Relaxed structures: Ni(001) on LiGaO2(010) (β-NaFeO2 structure)

The metal film is strained to fit the substrate, and the learned potential PET-MAD placed it. DFT then relaxed the substrate's upper half and the film's two nearest planes, with the rest of the film rigid.

The substrate's slab alone (16 Ga, 16 Li and 32 O atoms), relaxed in r2SCAN+rVV10:
64
Lattice="4.9863 5.373 0 -4.9863 5.373 0 0 0 29.368" pbc="T T F"
O -4.338 4.988 5.5
O 0.648 4.988 5.5
Li -2.515 4.929 5.558
Li 2.472 4.929 5.558
O -1.803 3.11 5.654
O -1.803 8.482 5.654
Ga -0.056 3.453 5.855
Ga -0.056 8.826 5.855
Li 0.06 0.525 7.061
O 0.677 2.325 7.083
Li 0.06 5.898 7.061
Ga -2.461 7.609 7.131
Ga 2.525 7.609 7.131
O 0.677 7.698 7.083
O -1.905 5.863 7.204
O 3.082 5.863 7.204
O -1.908 3.174 8.642
O -1.908 8.547 8.642
Ga -2.466 4.931 8.702
Ga 2.52 4.931 8.702
Li 0.051 3.132 8.771
O -4.317 5.002 8.779
O 0.669 5.002 8.779
Li 0.051 8.505 8.771
O -1.821 5.753 10.229
O 3.165 5.753 10.229
Ga 0.029 0.447 10.305
Ga 0.029 5.82 10.305
Li -2.443 7.621 10.294
Li 2.543 7.621 10.294
O 0.58 2.203 10.372
O 0.58 7.576 10.372
O -4.407 4.89 11.807
O 0.58 4.89 11.807
Ga 0.029 3.134 11.875
Li -2.443 4.934 11.886
Li 2.543 4.934 11.886
Ga 0.029 8.507 11.875
O -1.821 3.066 11.95
O -1.821 8.439 11.95
Li 0.052 0.445 13.408
O 0.669 2.315 13.4
Li 0.051 5.818 13.408
O 0.669 7.688 13.4
O -1.908 5.86 13.537
O 3.078 5.86 13.537
Ga -2.466 7.617 13.478
Ga 2.52 7.617 13.478
O -1.905 3.176 14.975
Ga -2.461 4.923 15.047
Ga 2.526 4.923 15.047
O -1.905 8.549 14.975
Li 0.06 3.211 15.118
O -4.31 5.012 15.095
O 0.677 5.012 15.095
Li 0.06 8.584 15.118
Ga -0.056 0.766 16.323
Ga -0.056 6.139 16.323
O -1.803 5.795 16.523
O 3.183 5.795 16.523
Li -2.515 7.615 16.62
Li 2.471 7.615 16.62
O 0.647 2.301 16.679
O 0.647 7.674 16.679

The strained film alone (36 Ni atoms), relaxed in r2SCAN+rVV10:
36
Lattice="4.9863 5.373 0 -4.9863 5.373 0 0 0 29.368" pbc="T T F"
Ni 1.101 1.283 18.792
Ni -0.561 3.074 18.792
Ni 2.763 3.074 18.792
Ni -2.223 4.865 18.792
Ni 1.101 4.865 18.792
Ni 4.425 4.865 18.792
Ni -0.561 6.656 18.792
Ni 2.763 6.656 18.792
Ni 1.101 8.447 18.792
Ni -0.561 1.283 20.483
Ni -2.223 3.074 20.483
Ni 1.101 3.074 20.483
Ni -3.885 4.865 20.483
Ni -0.561 4.865 20.483
Ni 2.763 4.865 20.483
Ni -2.223 6.656 20.483
Ni 1.101 6.656 20.483
Ni -0.561 8.447 20.483
Ni 1.1 1.282 22.264
Ni -0.562 3.073 22.264
Ni 2.762 3.073 22.264
Ni -2.224 4.864 22.264
Ni 1.1 4.864 22.264
Ni 4.425 4.864 22.264
Ni -0.562 6.655 22.264
Ni 2.762 6.655 22.264
Ni 1.1 8.446 22.264
Ni -0.562 1.282 23.997
Ni -2.224 3.073 23.997
Ni 1.1 3.073 23.997
Ni -3.886 4.864 23.997
Ni -0.562 4.864 23.997
Ni 2.762 4.864 23.997
Ni -2.224 6.655 23.997
Ni 1.1 6.655 23.997
Ni -0.562 8.446 23.997
